Relaxed structures from a DFT study of these cases:
- the reaction O-H* + Hf(OtBu)4 → O-Hf(OtBu)3* + tBuOH (Hf(OtBu)4 = tetrakis(tert-butoxo)hafnium) at a full inhibitor layer of (dimethylamino)trimethylsilane (bound by SiMe3(NMe2) + H* → SiC3H9* + C2H7N; 2.8 per nm²), less one molecule per cell, on amorphous SiO2 with 4.1 OH per nm²
- tetrakis(tert-butoxo)hafnium adsorbed on a full inhibitor layer of (dimethylamino)trimethylsilane (bound by SiMe3(NMe2) + H* → SiC3H9* + C2H7N; 2.8 per nm²), less one molecule per cell, on amorphous SiO2 with 4.1 OH per nm²
- the reaction O-[C3H9Si]* + Hf(OtBu)4 → O-Hf(OtBu)3* + [C3H9Si]OtBu (Hf(OtBu)4 = tetrakis(tert-butoxo)hafnium) at a full inhibitor layer of (dimethylamino)trimethylsilane (bound by SiMe3(NMe2) + H* → SiC3H9* + C2H7N; 2.8 per nm²), less one molecule per cell, on amorphous SiO2 with 4.1 OH per nm²
- the reaction O-[C3H9Si]* + Hf(OtBu)4 → O-Hf(OtBu)3* + [C3H9Si]OtBu (Hf(OtBu)4 = tetrakis(tert-butoxo)hafnium) at a full inhibitor layer of (dimethylamino)trimethylsilane (bound by SiMe3(NMe2) + H* → SiC3H9* + C2H7N; 2.8 per nm²) on amorphous SiO2 with 4.1 OH per nm²
- the reaction O-H* + Hf(OtBu)4 → O-Hf(OtBu)3* + tBuOH (Hf(OtBu)4 = tetrakis(tert-butoxo)hafnium) at a full inhibitor layer of (dimethylamino)trimethylsilane (bound by SiMe3(NMe2) + H* → SiC3H9* + C2H7N; 2.8 per nm²) on amorphous SiO2 with 4.1 OH per nm²
- tetrakis(tert-butoxo)hafnium adsorbed on a full inhibitor layer of (dimethylamino)trimethylsilane (bound by SiMe3(NMe2) + H* → SiC3H9* + C2H7N; 2.8 per nm²) on amorphous SiO2 with 4.1 OH per nm²

They can include metastable forms and reference structures, such as a clean host or a free molecule. Learned potentials proposed many of the starting structures, and made any amorphous part.

A molecule (C7H18OSi), relaxed in r2SCAN+rVV10:
27
C7H18OSi
Si -0.805 -1.09 -0.024
C -2.504 -1.392 0.674
H -2.804 -2.435 0.556
H -2.538 -1.149 1.738
H -3.246 -0.77 0.168
C -0.793 -1.535 -1.841
H -1.445 -0.87 -2.41
H -1.16 -2.556 -1.981
H 0.205 -1.483 -2.281
C 0.446 -2.157 0.87
H 0.183 -3.212 0.752
H 0.465 -1.94 1.94
H 1.459 -2.031 0.484
C 1.445 0.989 -1.094
C 0.597 1.364 0.116
C 0.059 2.781 -0.037
C 1.409 1.241 1.402
O -0.556 0.52 0.214
H 2.29 1.673 -1.192
H 1.844 -0.023 -0.996
H 0.851 1.042 -2.008
H 0.876 3.503 -0.091
H -0.575 3.032 0.814
H -0.539 2.86 -0.946
H 1.804 0.231 1.517
H 0.779 1.468 2.263
H 2.25 1.938 1.394

A slab (C25H72HfO64Si32), relaxed in r2SCAN+rVV10 with the first 34 atoms held:
194
Lattice="12.0481 0 0 -0.1842 12.0409 0 0 0 32.5" pbc="T T F"
H 6.495 8.504 6
H 1.397 2.37 6.221
H 5.891 4.253 6.189
H 11.44 11.547 6.236
O 0.269 11.591 6.618
O 0.771 2.226 6.933
O 8.161 3.645 7.092
H 10.633 4.226 7.212
Si 6.606 3.958 7.436
Si 6.571 8.685 7.449
Si 0.771 0.764 7.654
O 7.192 10.182 7.744
H 2.94 4.14 7.884
Si 9.444 3.98 8.027
O 5.941 2.668 8.148
O 7.549 7.546 8.092
O 5.076 8.57 8.086
O 2.237 0.405 8.21
O 6.488 5.182 8.481
O 9.145 0.083 8.704
O 11.695 0.874 8.784
O 9.067 5.368 8.81
O 3.884 10.753 8.875
O 9.703 2.679 8.951
Si 7.654 6.183 8.968
Si 7.948 10.878 9.001
Si 3.326 0.06 9.347
Si 10.2 1.178 9.301
Si 4.285 9.267 9.312
O 8.806 9.659 9.647
O 2.968 8.441 9.835
O 6.863 11.426 10.101
O 5.329 9.28 10.562
O 2.308 11.819 10.685
Si 3.016 4.305 9.326
O 3.043 5.901 9.448
O 4.47 1.162 9.661
Si 5.356 2.516 9.656
O 4.376 3.743 9.99
O 1.8 3.62 10.15
O 7.299 6.453 10.52
Si 2.858 7.019 10.567
O 6.543 2.64 10.756
O 10.338 1.101 10.908
Si 9.216 9.478 11.209
O 1.407 6.772 11.25
O 11.737 3.283 11.54
O 10.697 10.022 11.48
O 4.135 7.037 11.585
O 9.04 3.186 11.742
Si 1.305 3.331 11.667
O 9.009 7.963 11.714
Si 7.116 11.471 11.719
Si 10.454 2.381 11.91
Si 4.968 8.406 11.919
Si 7.599 2.463 11.964
Si 7.67 7.08 11.952
Si 2.008 0.301 12.133
O 7.89 0.879 12.071
O 8.212 10.371 12.089
O 1.97 1.935 12.203
O 0.329 11.826 12.379
O 6.406 7.963 12.532
O 1.706 4.588 12.644
Si 1.171 6.135 12.729
Si 11.378 10.644 12.81
O 5.921 11.189 12.779
O 3.978 9.255 12.871
O 7.973 5.956 13.063
O 11.714 6.137 13.333
O 2.772 11.644 13.254
O 10.709 1.893 13.417
O 7.07 2.878 13.439
O 0.151 9.384 13.408
O 1.93 7.238 13.669
O 10.296 11.329 13.818
Si 3.357 10.293 13.951
Si 1.118 8.494 14.352
Si 5.943 11.307 14.424
Si 10.223 0.77 14.475
H 4.324 3.237 14.595
Si 8.338 6.125 14.644
O 9.697 7.012 14.743
O 6.088 0.839 14.776
O 8.676 1.15 14.802
Si 7.265 1.937 14.763
H 5.107 4.813 14.778
Si 11.235 6.536 14.862
H 6.577 7.467 14.914
O 2.244 9.534 14.861
O 4.54 10.705 14.956
H 1.948 1.838 15.086
O 7.16 10.556 15.144
H 0.806 3.19 15.221
C 4.554 4.033 15.31
O 8.729 4.739 15.376
O 7.099 6.833 15.416
O 0.128 7.761 15.41
H 3.605 4.463 15.635
H 8.046 4.136 15.737
O 11.039 0.852 15.838
C 1.36 2.437 15.786
H 10.589 4.773 15.948
O 11.405 5.294 15.881
H 2.935 6.936 15.97
O 7.026 2.864 16.069
H 9.484 8.812 16.073
H 10.124 10.445 16.259
H 2.06 2.971 16.43
H 4.102 8.175 16.461
Si 5.547 3.365 16.735
H 4.49 6.46 16.656
C 3.69 7.197 16.712
C 9.424 9.718 16.673
Si 7.705 10.402 16.73
H 1.336 11.331 16.683
Si 0.217 1.393 16.812
H 4.432 1.128 16.889
H 8.69 0.677 17.285
H 6.464 8.297 17.295
H 5.48 9.744 17.549
C 0.902 11.934 17.486
H 6.958 0.506 17.603
C 4.667 1.95 17.568
H 6.494 5.502 17.595
H 1.36 8.416 17.623
C 6.489 9.331 17.639
C 7.735 12.033 17.636
H 1.447 5.857 17.681
H 9.763 9.477 17.684
H 10.961 3.26 17.8
H 8.682 7.242 17.857
H 3.722 2.326 17.974
C 6.036 4.605 18.016
H 0.215 11.293 18.045
C 3.093 7.207 18.117
H 1.9 0.176 18.159
C 11.494 2.386 18.184
H 2.929 5.047 18.22
H 2.775 9.344 18.157
H 8.82 5.535 18.298
C 2.202 8.428 18.319
H 5.239 1.557 18.412
C 2.296 5.927 18.365
H 10.207 6.614 18.51
H 5.167 4.926 18.595
C 9.118 6.547 18.577
H 6.751 4.155 18.711
H 6.743 9.321 18.703
H 7.942 11.81 18.688
H 10.785 1.784 18.758
H 0.21 2.752 18.875
O 4.156 7.273 19.048
H 1.809 8.44 19.339
H 1.923 5.911 19.392
H 4.769 10.951 19.656
H 8.804 9.02 19.756
O 7.221 6.919 19.989
C 8.634 6.877 19.988
C 9.157 8.241 20.434
H 10.249 8.26 20.446
Hf 5.4 7.29 20.511
H 3.306 10.486 20.538
H 3.84 3.803 20.551
C 4.261 11.008 20.622
H 8.654 4.831 20.677
H 6.998 10.974 20.835
H 4.251 0.018 20.85
H 10.171 5.7 20.972
C 9.083 5.793 20.965
H 6.213 3.701 21.357
H 8.791 8.472 21.437
O 5.339 9.009 21.369
H 2.592 4.574 21.544
C 3.501 3.971 21.576
C 5.121 10.364 21.708
O 4.85 5.931 21.754
C 6.479 11.055 21.792
H 6.551 0.073 22.037
H 3.261 3.005 22.025
H 8.746 6.031 21.976
C 5.872 3.87 22.381
C 4.585 4.691 22.375
H 7.096 10.583 22.559
H 5.715 2.901 22.861
H 6.657 4.402 22.921
H 3.455 9.882 22.993
C 4.409 10.408 23.056
H 4.219 11.439 23.363
C 4.112 4.965 23.799
H 3.204 5.57 23.78
H 5.021 9.924 23.819
H 3.901 4.035 24.329
H 4.88 5.513 24.347

A slab (C25H72HfO64Si32), relaxed in r2SCAN+rVV10 with the first 34 atoms held:
194
Lattice="12.0481 0 0 -0.1842 12.0409 0 0 0 32.5" pbc="T T F"
H 6.495 8.504 6
H 1.397 2.37 6.221
H 5.891 4.253 6.189
H 11.44 11.547 6.236
O 0.269 11.591 6.618
O 0.771 2.226 6.933
O 8.161 3.645 7.092
H 10.633 4.226 7.212
Si 6.606 3.958 7.436
Si 6.571 8.685 7.449
Si 0.771 0.764 7.654
O 7.192 10.182 7.744
H 2.94 4.14 7.884
Si 9.444 3.98 8.027
O 5.941 2.668 8.148
O 7.549 7.546 8.092
O 5.076 8.57 8.086
O 2.237 0.405 8.21
O 6.488 5.182 8.481
O 9.145 0.083 8.704
O 11.695 0.874 8.784
O 9.067 5.368 8.81
O 3.884 10.753 8.875
O 9.703 2.679 8.951
Si 7.654 6.183 8.968
Si 7.948 10.878 9.001
Si 3.326 0.06 9.347
Si 10.2 1.178 9.301
Si 4.285 9.267 9.312
O 8.806 9.659 9.647
O 2.968 8.441 9.835
O 6.863 11.426 10.101
O 5.329 9.28 10.562
O 2.308 11.819 10.685
Si 3.013 4.304 9.326
O 3.044 5.9 9.451
O 4.471 1.16 9.66
Si 5.354 2.515 9.655
O 4.372 3.739 9.991
O 1.794 3.622 10.146
O 7.292 6.454 10.517
Si 2.862 7.02 10.569
O 6.54 2.635 10.756
O 10.335 1.098 10.907
Si 9.217 9.479 11.211
O 1.414 6.781 11.257
O 11.734 3.276 11.546
O 10.695 10.021 11.502
O 4.14 7.037 11.584
O 9.037 3.187 11.733
Si 1.302 3.329 11.665
O 9.01 7.962 11.705
Si 7.115 11.47 11.72
Si 10.447 2.377 11.909
Si 7.671 7.081 11.945
Si 4.971 8.407 11.919
Si 7.599 2.461 11.961
Si 1.998 0.298 12.131
O 7.893 0.877 12.076
O 8.209 10.368 12.091
O 1.971 1.933 12.193
O 0.315 11.836 12.381
O 6.411 7.968 12.53
O 1.702 4.588 12.64
Si 1.173 6.136 12.731
Si 11.376 10.648 12.831
O 5.924 11.192 12.786
O 3.984 9.256 12.873
O 7.976 5.956 13.053
O 11.709 6.155 13.314
O 2.752 11.631 13.255
O 10.681 1.891 13.419
O 7.072 2.877 13.435
O 0.17 9.399 13.423
O 1.934 7.223 13.688
O 10.296 11.331 13.848
Si 3.353 10.288 13.953
Si 1.124 8.485 14.363
Si 5.938 11.308 14.431
Si 10.213 0.778 14.496
H 4.291 3.474 14.452
Si 8.33 6.162 14.632
H 5.207 4.973 14.653
O 9.693 7.038 14.728
O 6.091 0.839 14.786
O 8.668 1.165 14.843
Si 7.255 1.95 14.771
Si 11.226 6.544 14.844
H 6.625 7.57 14.842
H 1.981 1.872 14.924
O 2.263 9.51 14.873
H 0.742 3.144 14.958
O 4.526 10.722 14.957
C 4.587 4.24 15.174
O 7.132 10.53 15.165
O 8.693 4.787 15.393
O 7.092 6.91 15.365
O 0.119 7.758 15.41
H 3.676 4.748 15.501
C 1.356 2.486 15.577
H 8.006 4.169 15.723
O 11.046 0.886 15.848
O 11.379 5.279 15.836
H 10.548 4.782 15.913
O 6.977 2.916 16.045
H 2.018 3.13 16.159
H 9.39 8.729 16.283
H 10.025 10.37 16.414
Si 5.494 3.509 16.625
H 1.441 11.435 16.555
H 4.286 1.329 16.732
Si 0.289 1.469 16.712
C 9.302 9.666 16.833
Si 7.58 10.346 16.78
H 6.324 8.228 17.192
H 2.985 6.259 17.316
H 8.526 0.616 17.372
C 4.533 2.134 17.428
H 3.012 8.827 17.439
C 1.021 12.033 17.368
H 6.769 0.464 17.522
H 6.468 5.631 17.481
H 1.225 6.271 17.533
H 5.331 9.659 17.527
C 6.336 9.236 17.609
H 11.329 3.503 17.69
H 1.255 8.81 17.665
C 7.533 11.986 17.669
H 3.596 2.541 17.817
C 5.954 4.766 17.904
H 9.594 9.48 17.872
H 2.035 0.294 18.012
H 0.369 11.381 17.954
C 11.657 2.536 18.076
C 2.182 6.255 18.058
H 8.839 5.265 18.173
C 2.215 8.76 18.182
H 5.077 1.709 18.274
H 9.324 6.963 18.302
H 5.061 5.126 18.42
H 10.544 5.683 18.416
H 10.81 2.06 18.573
H 2.244 5.33 18.637
H 6.604 4.306 18.652
C 9.519 5.954 18.677
H 6.57 9.153 18.675
H 7.635 11.796 18.742
H 0.371 2.735 18.835
H 2.29 9.621 18.851
C 2.305 7.466 18.981
H 4.472 7.442 19.11
H 10.292 11.606 19.243
C 3.607 7.411 19.775
O 1.227 7.437 19.895
H 11.807 0.211 20.217
H 7.166 5.861 20.194
C 9.341 5.905 20.191
H 8.689 9.944 20.248
C 10.581 11.926 20.247
H 8.783 3.808 20.285
H 7.872 7.481 20.251
H 10.522 4.112 20.421
H 3.65 6.493 20.366
H 10.144 0.738 20.531
H 3.666 8.261 20.457
C 7.981 6.455 20.607
C 9.535 4.48 20.705
O 10.333 6.723 20.778
O 11.249 9.712 20.817
Hf 11.828 7.882 21.076
C 8.97 10.29 21.245
C 10.416 10.779 21.236
H 8.285 11.086 21.545
H 7.897 6.457 21.696
H 9.454 4.457 21.794
H 8.856 9.453 21.939
C 10.849 11.214 22.633
H -0.153 11.523 22.618
O 0.335 7.665 22.904
H 10.428 0.009 22.989
H 2.353 5.965 23.014
H 10.748 10.383 23.335
H 0.029 5.085 23.413
H 2.842 7.522 23.697
C 2.246 6.626 23.877
C 0.78 7.002 24.07
C -0.076 5.754 24.27
H 10.921 6.033 24.36
H 2.64 6.115 24.758
H 1.2 8.868 25.069
H 0.22 5.213 25.171
C 0.618 7.962 25.244
H 11.617 8.241 25.357
H 0.958 7.503 26.175

A slab (C25H72HfO64Si32), relaxed in r2SCAN+rVV10 with the first 34 atoms held:
194
Lattice="12.0481 0 0 -0.1842 12.0409 0 0 0 32.5" pbc="T T F"
H 6.495 8.504 6
H 1.397 2.37 6.221
H 5.891 4.253 6.189
H 11.44 11.547 6.236
O 0.269 11.591 6.618
O 0.771 2.226 6.933
O 8.161 3.645 7.092
H 10.633 4.226 7.212
Si 6.606 3.958 7.436
Si 6.571 8.685 7.449
Si 0.771 0.764 7.654
O 7.192 10.182 7.744
H 2.94 4.14 7.884
Si 9.444 3.98 8.027
O 5.941 2.668 8.148
O 7.549 7.546 8.092
O 5.076 8.57 8.086
O 2.237 0.405 8.21
O 6.488 5.182 8.481
O 9.145 0.083 8.704
O 11.695 0.874 8.784
O 9.067 5.368 8.81
O 3.884 10.753 8.875
O 9.703 2.679 8.951
Si 7.654 6.183 8.968
Si 7.948 10.878 9.001
Si 3.326 0.06 9.347
Si 10.2 1.178 9.301
Si 4.285 9.267 9.312
O 8.806 9.659 9.647
O 2.968 8.441 9.835
O 6.863 11.426 10.101
O 5.329 9.28 10.562
O 2.308 11.819 10.685
Si 3.014 4.305 9.326
O 3.043 5.901 9.449
O 4.471 1.161 9.662
Si 5.356 2.516 9.656
O 4.373 3.741 9.989
O 1.797 3.622 10.15
O 7.297 6.453 10.519
Si 2.858 7.019 10.568
O 6.542 2.643 10.759
O 10.336 1.1 10.908
Si 9.214 9.478 11.21
O 1.409 6.772 11.253
O 11.736 3.28 11.545
O 10.695 10.021 11.483
O 4.135 7.037 11.584
O 9.04 3.186 11.749
Si 1.303 3.33 11.667
O 9.007 7.963 11.713
Si 7.115 11.473 11.718
Si 10.453 2.377 11.914
Si 4.968 8.406 11.919
Si 7.598 2.464 11.967
Si 7.669 7.08 11.951
Si 2.003 0.301 12.131
O 7.892 0.881 12.068
O 8.21 10.372 12.09
O 1.97 1.935 12.2
O 0.322 11.831 12.374
O 6.406 7.966 12.531
O 1.706 4.586 12.645
Si 1.173 6.133 12.732
Si 11.381 10.642 12.81
O 5.919 11.199 12.779
O 3.979 9.257 12.869
O 7.968 5.955 13.063
O 11.715 6.138 13.331
O 2.762 11.64 13.255
O 10.708 1.883 13.42
O 7.067 2.875 13.443
O 0.169 9.388 13.397
O 1.934 7.231 13.676
O 10.303 11.32 13.83
Si 3.355 10.292 13.949
Si 1.123 8.491 14.351
Si 5.939 11.31 14.424
Si 10.218 0.763 14.48
H 4.346 3.258 14.638
Si 8.335 6.134 14.641
O 9.695 7.018 14.731
O 6.087 0.839 14.792
O 8.67 1.142 14.797
Si 7.264 1.937 14.77
H 5.088 4.852 14.83
Si 11.232 6.542 14.856
H 6.592 7.497 14.902
O 2.25 9.527 14.865
H 1.907 1.753 15.014
O 4.533 10.713 14.955
O 7.151 10.545 15.14
H 0.874 3.172 15.272
C 4.561 4.052 15.358
O 8.727 4.756 15.385
O 7.1 6.855 15.409
O 0.12 7.77 15.403
H 8.049 4.141 15.739
H 3.604 4.453 15.695
C 1.397 2.353 15.772
O 11.02 0.854 15.851
H 10.59 4.777 15.943
O 11.402 5.305 15.882
O 7.04 2.87 16.074
H 2.709 6.839 16.117
H 10.038 10.245 16.203
H 9.353 8.624 16.29
H 2.167 2.799 16.404
H 1.275 11.231 16.634
H 3.72 8.152 16.748
C 9.331 9.612 16.744
Si 7.64 10.366 16.74
Si 0.236 1.339 16.805
Si 5.583 3.4 16.77
H 4.314 6.486 16.769
C 3.429 7.111 16.89
H 4.484 1.165 16.968
H 8.727 0.602 17.257
H 6.285 8.323 17.251
C 0.883 11.846 17.448
H 5.36 9.816 17.48
H 6.996 0.519 17.613
C 4.726 1.992 17.639
H 6.606 5.524 17.553
C 6.343 9.352 17.607
C 7.747 12 17.632
H 1.42 5.361 17.707
H 11.1 3.26 17.835
H 9.69 9.522 17.773
H 0.936 7.873 17.856
C 6.108 4.667 18.009
H 0.19 11.229 18.026
H 1.907 0.061 18.1
H 3.788 2.359 18.067
C 11.575 2.346 18.2
H 3.005 4.75 18.221
C 2.832 6.909 18.279
H 8.573 7.327 18.252
C 2.24 5.506 18.414
H 5.322 1.606 18.47
H 2.191 8.96 18.476
H 5.257 5.056 18.572
C 1.763 7.959 18.563
H 6.798 4.215 18.729
H 6.559 9.32 18.678
H 7.971 11.779 18.681
H 10.829 1.776 18.759
H 0.312 2.647 18.899
H 8.691 5.669 18.853
C 8.939 6.708 19.072
H 10.027 6.799 19.119
O 3.874 7.052 19.227
H 3.864 11.062 19.279
H 1.859 5.357 19.427
H 1.374 7.833 19.577
H 8.497 9.261 19.976
H 6.178 11.476 20.127
O 6.891 7.165 20.223
C 3.476 11.205 20.29
H 3.399 0.218 20.414
C 8.297 7.146 20.387
H 2.57 10.606 20.4
Hf 5.051 7.564 20.654
H 3.906 4.322 20.827
C 8.759 8.552 20.764
H 9.841 8.584 20.911
O 4.834 9.418 21.1
C 5.798 11.595 21.143
H 8.253 5.168 21.246
H 5.794 0.616 21.32
C 4.521 10.778 21.317
H 5.538 4.144 21.499
C 8.634 6.159 21.501
C 4.473 4.154 21.746
H 9.713 6.088 21.651
H 8.272 8.873 21.688
H 6.563 11.255 21.843
H 4.201 3.175 22.147
H 2.126 5.504 22.142
O 4.567 6.506 22.192
H 8.171 6.476 22.439
C 3.974 10.921 22.734
C 4.181 5.265 22.754
H 3.082 10.305 22.854
H 3.713 11.96 22.948
C 2.688 5.329 23.061
H 2.339 4.397 23.511
H 4.72 10.592 23.459
H 6.056 5.034 23.797
H 2.483 6.148 23.752
C 4.99 5.058 24.03
H 4.718 4.121 24.519
H 4.808 5.88 24.724

A slab (C9H36O60Si32), relaxed in r2SCAN+rVV10 with the first 34 atoms held:
137
Lattice="12.0481 0 0 -0.1842 12.0409 0 0 0 27.5" pbc="T T F"
H 6.495 8.504 6
H 1.397 2.37 6.221
H 5.891 4.253 6.189
H 11.44 11.547 6.235
O 0.269 11.591 6.618
O 0.771 2.226 6.933
O 8.161 3.645 7.092
H 10.633 4.226 7.212
Si 6.606 3.958 7.436
Si 6.571 8.685 7.449
Si 0.771 0.764 7.654
O 7.192 10.182 7.743
H 2.94 4.14 7.884
Si 9.444 3.98 8.027
O 5.941 2.668 8.148
O 7.549 7.546 8.092
O 5.076 8.57 8.086
O 2.237 0.405 8.21
O 6.488 5.182 8.481
O 9.145 0.083 8.704
O 11.695 0.874 8.784
O 9.067 5.368 8.81
O 3.884 10.753 8.875
O 9.703 2.679 8.951
Si 7.654 6.183 8.968
Si 7.948 10.878 9
Si 3.326 0.06 9.347
Si 10.2 1.178 9.301
Si 4.285 9.267 9.312
O 8.806 9.659 9.647
O 2.968 8.441 9.835
O 6.863 11.426 10.101
O 5.329 9.28 10.562
O 2.308 11.819 10.685
Si 3.013 4.302 9.327
O 3.039 5.898 9.454
O 4.472 1.161 9.661
Si 5.356 2.515 9.656
O 4.373 3.74 9.99
O 1.796 3.614 10.148
O 7.289 6.452 10.516
Si 2.859 7.02 10.57
O 6.542 2.638 10.759
O 10.337 1.099 10.907
Si 9.212 9.479 11.211
O 1.413 6.777 11.262
O 10.693 10.013 11.501
O 11.738 3.275 11.557
O 4.138 7.038 11.584
O 9.042 3.186 11.745
Si 1.306 3.325 11.669
O 9.007 7.961 11.704
Si 7.115 11.475 11.719
Si 10.451 2.373 11.916
Si 7.67 7.078 11.943
Si 4.971 8.406 11.919
Si 7.602 2.463 11.965
Si 1.994 0.294 12.13
O 7.9 0.879 12.072
O 8.203 10.368 12.091
O 1.971 1.929 12.202
O 0.31 11.832 12.373
O 6.41 7.963 12.531
O 1.718 4.583 12.641
Si 1.185 6.129 12.738
Si 11.38 10.639 12.826
O 5.916 11.215 12.781
O 3.991 9.257 12.878
O 7.984 5.952 13.047
O 11.728 6.133 13.336
O 2.741 11.624 13.256
O 10.689 1.877 13.423
O 7.074 2.876 13.441
O 0.185 9.395 13.415
O 1.946 7.222 13.687
O 10.299 11.314 13.846
Si 3.353 10.287 13.955
Si 1.134 8.482 14.363
Si 5.928 11.324 14.427
Si 10.211 0.76 14.493
H 4.26 3.514 14.647
Si 8.351 6.16 14.622
O 9.713 7.038 14.717
O 6.086 0.852 14.804
O 8.666 1.149 14.83
Si 7.261 1.951 14.777
H 5.216 4.997 14.761
H 6.638 7.559 14.831
H 1.891 1.826 14.931
Si 11.243 6.541 14.861
O 2.271 9.504 14.883
O 4.519 10.741 14.956
O 7.122 10.533 15.147
H 0.781 3.191 15.157
C 4.618 4.285 15.334
O 8.724 4.791 15.388
O 7.116 6.91 15.359
O 0.133 7.762 15.415
C 1.361 2.424 15.676
H 8.046 4.161 15.714
H 3.742 4.818 15.713
O 11.029 0.858 15.854
H 10.566 4.783 15.931
O 11.387 5.297 15.879
O 7.028 2.916 16.059
H 2.114 2.94 16.275
H 9.281 8.619 16.343
H 9.969 10.241 16.378
H 1.35 11.301 16.533
Si 5.606 3.555 16.73
Si 0.269 1.378 16.755
C 9.228 9.585 16.841
Si 7.531 10.319 16.767
H 4.392 1.394 16.913
H 6.203 8.241 17.129
H 8.533 0.567 17.35
C 0.978 11.905 17.364
H 6.778 0.452 17.54
H 6.73 5.637 17.466
H 5.245 9.692 17.464
C 4.663 2.204 17.594
C 6.236 9.242 17.561
C 7.534 11.954 17.664
H 11.12 3.26 17.838
H 9.518 9.445 17.887
H 2.022 0.137 17.981
H 3.739 2.62 18.006
C 6.181 4.828 17.95
H 0.321 11.273 17.965
C 11.625 2.354 18.18
H 5.229 1.784 18.428
H 5.325 5.274 18.463
H 6.45 9.136 18.628
H 10.907 1.757 18.746
H 6.825 4.377 18.709
H 7.656 11.758 18.733
H 0.369 2.662 18.866

A slab (C25H72HfO64Si32), relaxed in r2SCAN+rVV10 with the first 34 atoms held:
194
Lattice="12.0481 0 0 -0.1842 12.0409 0 0 0 32.5" pbc="T T F"
H 6.495 8.504 6
H 1.397 2.37 6.221
H 5.891 4.253 6.189
H 11.44 11.547 6.236
O 0.269 11.591 6.618
O 0.771 2.226 6.933
O 8.161 3.645 7.092
H 10.633 4.226 7.212
Si 6.606 3.958 7.436
Si 6.571 8.685 7.449
Si 0.771 0.764 7.654
O 7.192 10.182 7.744
H 2.94 4.14 7.884
Si 9.444 3.98 8.027
O 5.941 2.668 8.148
O 7.549 7.546 8.092
O 5.076 8.57 8.086
O 2.237 0.405 8.21
O 6.488 5.182 8.481
O 9.145 0.083 8.704
O 11.695 0.874 8.784
O 9.067 5.368 8.81
O 3.884 10.753 8.875
O 9.703 2.679 8.951
Si 7.654 6.183 8.968
Si 7.948 10.878 9.001
Si 3.326 0.06 9.347
Si 10.2 1.178 9.301
Si 4.285 9.267 9.312
O 8.806 9.659 9.647
O 2.968 8.441 9.835
O 6.863 11.426 10.101
O 5.329 9.28 10.562
O 2.308 11.819 10.685
Si 3.001 4.319 9.329
O 2.973 5.91 9.49
Si 5.343 2.529 9.649
O 4.461 1.173 9.664
O 4.372 3.764 9.98
O 1.797 3.61 10.146
O 7.347 6.447 10.536
Si 2.816 7.036 10.612
O 6.543 2.655 10.732
O 10.35 1.118 10.909
Si 9.232 9.508 11.207
O 1.384 6.786 11.355
O 10.697 10.106 11.451
O 11.759 3.309 11.559
O 4.123 7.042 11.596
O 9.051 3.21 11.694
Si 1.329 3.355 11.677
O 9.044 7.996 11.727
Si 7.124 11.485 11.71
Si 10.464 2.412 11.896
Si 7.612 2.489 11.924
Si 4.985 8.397 11.915
Si 7.722 7.082 11.969
Si 2.034 0.336 12.129
O 7.883 0.901 12.066
O 8.227 10.396 12.091
O 2.013 1.968 12.21
O 0.344 11.904 12.397
O 6.425 7.942 12.526
O 1.76 4.597 12.658
O 5.921 11.17 12.743
Si 11.384 10.716 12.786
Si 1.202 6.129 12.857
O 4.006 9.263 12.864
O 8.08 5.994 13.103
O 2.827 11.69 13.229
O 0.182 9.445 13.317
O 10.681 1.941 13.412
O 7.091 2.94 13.388
O 11.854 5.991 13.682
O 1.944 7.308 13.716
O 10.302 11.384 13.814
Si 3.394 10.328 13.917
H 4.266 3.101 14.069
Si 1.119 8.595 14.323
Si 5.957 11.318 14.381
Si 10.193 0.823 14.47
H 4.891 4.705 14.471
O 6.082 0.858 14.656
Si 7.231 1.981 14.7
Si 8.404 6.147 14.703
O 8.647 1.215 14.806
H 6.666 7.538 14.791
O 2.256 9.621 14.816
C 4.344 3.843 14.867
O 9.797 6.936 14.895
O 4.568 10.718 14.942
H 3.331 4.174 15.104
O 7.182 10.596 15.107
Si 11.36 6.593 15.159
H 1.581 2.548 15.284
O 7.148 6.941 15.374
O 0.119 8.004 15.432
O 8.625 4.768 15.521
H 9.516 9.13 15.506
H 7.853 4.208 15.74
O 10.971 0.933 15.847
H 2.818 7.433 15.946
H 1.636 11.76 15.898
O 6.812 2.891 15.98
H 0.308 3.576 15.963
H 4.015 0.959 16.231
C 1.031 2.792 16.198
Si 5.18 3.163 16.382
O 11.62 5.71 16.455
C 9.452 9.636 16.467
H 10.23 10.402 16.485
H 4.464 7.45 16.579
H 3.461 5.995 16.706
Si 7.764 10.367 16.665
C 3.451 7.08 16.753
C 1.1 11.84 16.845
Si 0.178 1.282 16.862
H 1.743 3.212 16.914
C 4.373 1.614 17.025
H 0.506 10.931 16.963
H 8.771 0.623 17.24
H 6.596 8.24 17.21
H 9.682 8.899 17.24
H 9.72 4.835 17.408
H 1.783 9.231 17.356
H 5.628 5.346 17.49
H 5.556 9.652 17.469
H 7.061 0.453 17.643
H 3.52 1.899 17.646
C 6.573 9.267 17.574
H 3.479 9.604 17.644
H 1.845 11.854 17.643
C 7.836 11.972 17.618
H 5.049 1.035 17.659
C 5.171 4.395 17.753
H 7.63 5.896 17.827
H 7.893 3.289 17.995
H 4.124 4.589 17.984
C 2.619 9.051 18.028
C 2.904 7.558 18.093
O 10.021 4.885 18.333
O 1.684 6.878 18.333
Hf -0.063 6.094 18.466
C 11.5 1.516 18.558
H 6.811 9.257 18.642
H 10.62 0.88 18.678
H 5.636 4.01 18.66
H 10.715 10.239 18.735
H 8.095 11.729 18.654
H 11.215 2.552 18.751
C 7.947 5.958 18.868
C 8.236 3.429 19.02
H 8.488 6.894 19.003
H 4.839 7.746 19.036
H 2.373 9.44 19.018
H 0.339 9.807 19.103
H 8.967 2.653 19.248
C 8.859 4.798 19.227
C 3.874 7.278 19.238
O 10.982 7.581 19.22
H 0.172 1.216 19.321
H 1.857 2.635 19.424
H 2.864 4.091 19.419
H 4.033 6.209 19.376
H 7.054 5.969 19.497
C 11.395 9.936 19.53
H 7.384 3.297 19.689
O 0.359 4.765 19.828
H 8.836 9.022 19.79
C 2.304 3.405 20.054
H 3.481 7.694 20.168
C 10.925 8.638 20.176
H 11.435 10.738 20.271
C 9.37 4.915 20.648
C 9.481 8.805 20.643
H 3 2.928 20.748
C 1.22 4.182 20.794
H 9.925 5.841 20.793
H 10.021 4.079 20.889
H 2.373 5.993 21.015
H 0.808 8.15 21.009
H 11.921 2.508 21.104
H 9.114 7.903 21.135
H 8.516 4.909 21.328
H 9.407 9.636 21.348
C 11.827 8.282 21.353
C 1.854 5.276 21.648
C 0.411 3.25 21.694
H 11.495 7.35 21.814
H 11.811 9.068 22.111
H 1.089 5.803 22.218
H 11.737 3.821 22.28
H 1.073 2.728 22.389
H 2.571 4.847 22.353
